Relaxed surfaces of PrCd3P3 (P63/mmc)

Miller indices refer to the conventional cell with roughly a = 4.3 Å, c = 21.1 Å. A slab's termination, or an adsorbate's site, needn't be the most stable one. Unless it was free, the lattice is the bulk crystal's, which may come from another functional.

A (10-10) slab (18 Cd, 18 P and 6 Pr atoms), relaxed in r2SCAN:
42
Lattice="4.2942 0 0 0 21.1691 0 0 0 27.9564" pbc="T T F"
P 2.147 15.877 7.388
Cd 2.147 13.57 8.47
Cd 2.147 18.184 8.47
Cd 0 15.877 8.782
P 0 12.205 9.085
P 0 19.549 9.085
Pr 2.147 10.654 10.42
Pr 2.147 21.099 10.42
P 0 15.877 11.402
P 0 1.684 11.481
P 0 8.901 11.481
Cd 0 13.273 11.504
Cd 0 18.48 11.504
Cd 0 5.292 11.626
Cd 2.147 2.622 12.681
P 2.147 5.292 12.691
Cd 2.147 7.963 12.681
Cd 2.147 15.877 12.675
P 2.147 12.289 12.764
P 2.147 19.464 12.764
Pr 0 0 13.978
Pr 0 10.585 13.978
P 2.147 1.705 15.192
P 2.147 8.88 15.192
Cd 2.147 5.292 15.282
Cd 2.147 13.206 15.276
P 2.147 15.877 15.265
Cd 2.147 18.547 15.276
Cd 0 15.877 16.33
Cd 0 2.689 16.452
Cd 0 7.896 16.452
P 0 12.268 16.475
P 0 19.485 16.475
P 0 5.292 16.555
Pr 2.147 0.07 17.536
Pr 2.147 10.515 17.536
P 0 1.62 18.872
P 0 8.964 18.872
Cd 0 5.292 19.175
Cd 2.147 2.985 19.486
Cd 2.147 7.6 19.486
P 2.147 5.292 20.569

A (0001) slab (6 Cd, 6 P and 2 Pr atoms), relaxed in r2SCAN with the first 7 atoms held:
14
Lattice="4.2942 0 0 -2.1471 3.7189 0 0 0 34.1347" pbc="T T F"
P 0 2.479 12.154
Cd 2.147 1.24 13.176
P 2.147 1.24 15.77
Cd 0 2.479 15.77
Cd 2.147 1.24 18.365
P 0 2.479 19.387
Pr 0 0 21.062
Cd 0 2.479 8.079
P 2.147 1.24 8.613
Pr 0 0 10.541
P 2.147 1.24 22.671
Cd 0 2.479 23.794
P 0 2.479 26.333
Cd 2.147 1.24 26.5

A (20-21) slab (36 Cd, 36 P and 12 Pr atoms), relaxed in r2SCAN with the first 39 atoms held:
84
Lattice="4.2942 0 0 2.1471 42.5011 0 0 0 29.289" pbc="T T F"
P 2.147 4.73 12.02
Cd 2.147 7.314 12.247
P 4.294 22.323 12.321
P 2.147 11.671 12.63
Cd 4.294 25.926 12.638
Pr 2.147 41.85 12.792
Cd 2.147 15.274 12.947
P 4.294 29.529 12.954
P 2.147 18.876 13.263
Cd 4.294 33.886 13.337
Cd 2.147 23.233 13.646
P 4.294 36.47 13.564
Pr 4.294 9.893 13.718
Cd 4.294 39.054 13.791
P 2.147 25.817 13.873
Cd 2.147 28.402 14.1
P 2.147 0.91 14.174
Cd 2.147 4.513 14.49
P 2.147 32.759 14.482
Pr 4.294 20.437 14.645
P 2.147 8.115 14.807
Cd 2.147 36.361 14.799
P 2.147 39.964 15.115
Cd 2.147 12.472 15.189
P 2.147 15.057 15.416
Cd 4.294 1.82 15.498
Cd 2.147 17.641 15.643
Pr 4.294 30.981 15.571
P 4.294 4.404 15.725
Cd 4.294 6.989 15.952
P 2.147 21.998 16.026
P 4.294 11.346 16.335
Cd 2.147 25.601 16.342
Pr 4.294 41.525 16.497
Cd 4.294 14.948 16.651
P 2.147 29.203 16.659
P 4.294 18.551 16.968
Cd 2.147 33.56 17.042
P 2.147 36.144 17.269
P 2.147 15.722 7.658
Cd 2.147 13.34 8.505
Cd 2.147 17.964 8.912
P 4.294 11.889 8.978
Cd 4.294 15.649 9.054
Pr 4.294 42.271 9.378
P 2.147 36.738 9.473
P 4.294 19.261 9.61
Pr 2.147 10.272 10.156
Cd 2.147 34.328 10.333
P 4.294 1.195 10.369
Cd 2.147 38.899 10.666
P 4.294 32.985 10.816
P 4.294 8.318 11.012
Cd 4.294 36.54 10.967
Cd 4.294 5.552 11.091
Pr 2.147 20.726 11.102
P 4.294 40.294 11.303
Cd 4.294 12.796 11.47
P 4.294 15.379 11.661
Cd 2.147 2.143 11.855
Cd 4.294 18.002 11.932
Pr 2.147 31.309 12.052
Pr 2.147 9.531 17.274
Cd 4.294 22.904 17.377
P 4.294 25.484 17.614
Cd 2.147 39.105 17.614
P 4.294 0.632 17.78
Cd 4.294 28.123 17.828
P 4.294 32.375 18.122
Cd 4.294 37.117 18.112
Pr 2.147 20.183 18.21
Cd 4.294 4.154 18.359
P 4.294 7.888 18.436
Cd 2.147 1.868 18.525
P 4.294 39.65 18.788
Cd 2.147 6.456 18.926
Pr 2.147 30.682 19.102
P 4.294 21.593 19.668
P 2.147 4.092 19.776
Cd 4.294 25.311 20.23
P 4.294 28.948 20.323
Cd 2.147 22.924 20.391
Cd 2.147 27.569 20.797
P 2.147 25.133 21.619

A (21-30) slab (48 Cd, 48 P and 16 Pr atoms), relaxed in r2SCAN with the first 44 atoms held:
112
Lattice="11.3615 0 0 0 21.1691 0 0 0 27.2735" pbc="T T F"
Pr 10.55 0 11.528
Pr 10.55 10.585 11.528
P 1.623 1.676 11.997
Cd 1.623 5.292 11.997
P 1.623 8.909 11.997
Cd 1.623 13.282 11.997
P 1.623 15.877 11.997
Cd 1.623 18.471 11.997
Cd 4.058 2.698 12.465
P 4.058 5.292 12.465
Cd 4.058 7.887 12.465
P 4.058 12.26 12.465
Cd 4.058 15.877 12.465
P 4.058 19.493 12.465
Pr 6.492 0 12.934
Pr 6.492 10.585 12.934
P 8.927 1.676 13.402
Cd 8.927 5.292 13.402
P 8.927 8.909 13.402
Cd 8.927 13.282 13.402
P 8.927 15.877 13.402
Cd 8.927 18.471 13.402
Cd 0 2.698 13.871
P 0 5.292 13.871
Cd 0 7.887 13.871
P 0 12.26 13.871
Cd 0 15.877 13.871
P 0 19.493 13.871
Pr 2.435 0 14.34
Pr 2.435 10.585 14.34
P 4.869 1.676 14.808
Cd 4.869 5.292 14.808
P 4.869 8.909 14.808
Cd 4.869 13.282 14.808
P 4.869 15.877 14.808
Cd 4.869 18.471 14.808
Cd 7.304 2.698 15.277
P 7.304 5.292 15.277
Cd 7.304 7.887 15.277
P 7.304 12.26 15.277
Cd 7.304 15.877 15.277
P 7.304 19.493 15.277
Pr 9.738 0 15.745
Pr 9.738 10.585 15.745
P 2.467 15.877 7.377
P 4.936 12.13 8.308
Cd 2.728 13.454 8.306
Cd 2.728 18.299 8.306
P 4.936 19.624 8.308
Cd 4.599 15.877 8.591
P 9.74 15.877 8.781
Pr 7.231 0.088 8.997
Pr 7.231 10.497 8.997
P 9.642 1.644 9.225
P 9.642 8.941 9.225
Cd 10.072 5.292 9.322
P 1.184 5.292 9.4
Cd 0.903 15.877 9.472
P 0.891 12.232 9.683
Cd 10.09 13.561 9.74
Cd 10.09 18.192 9.74
P 0.891 19.521 9.683
Cd 0.343 2.893 10.049
Cd 0.343 7.691 10.049
Pr 3.33 10.694 10.228
Pr 3.33 21.06 10.228
Cd 5.707 13.263 10.516
Cd 5.707 18.491 10.516
P 5.667 1.697 10.648
P 5.667 8.888 10.648
P 5.842 15.877 10.688
Cd 5.824 5.292 10.838
P 8.217 5.292 10.9
Cd 8.354 15.877 10.921
P 8.141 12.297 11.045
P 8.141 19.456 11.045
Cd 8.135 2.65 11.073
Cd 8.135 7.935 11.073
P 0.786 1.713 16.229
P 0.786 8.872 16.229
Cd 0.792 13.234 16.2
Cd 0.792 18.519 16.2
Cd 0.573 5.292 16.352
P 0.71 15.877 16.373
Cd 3.103 15.877 16.436
P 3.085 5.292 16.585
P 3.26 12.281 16.625
P 3.26 19.472 16.625
Cd 3.22 2.678 16.758
Cd 3.22 7.906 16.758
Pr 5.596 0.109 17.046
Pr 5.596 10.475 17.046
Cd 8.584 13.478 17.224
Cd 8.584 18.276 17.224
Cd 10.198 2.977 17.533
Cd 10.198 7.608 17.533
P 8.035 1.648 17.591
P 8.035 8.937 17.591
Cd 8.024 5.292 17.802
P 7.743 15.877 17.873
P 10.646 12.228 18.048
Cd 10.216 15.877 17.952
P 10.646 19.525 18.048
Pr 1.696 10.672 18.276
Pr 1.696 21.081 18.276
P 10.548 5.292 18.493
Cd 4.328 5.292 18.683
P 3.99 1.545 18.966
Cd 6.199 2.87 18.968
Cd 6.199 7.715 18.968
P 3.99 9.039 18.966
P 6.46 5.292 19.897
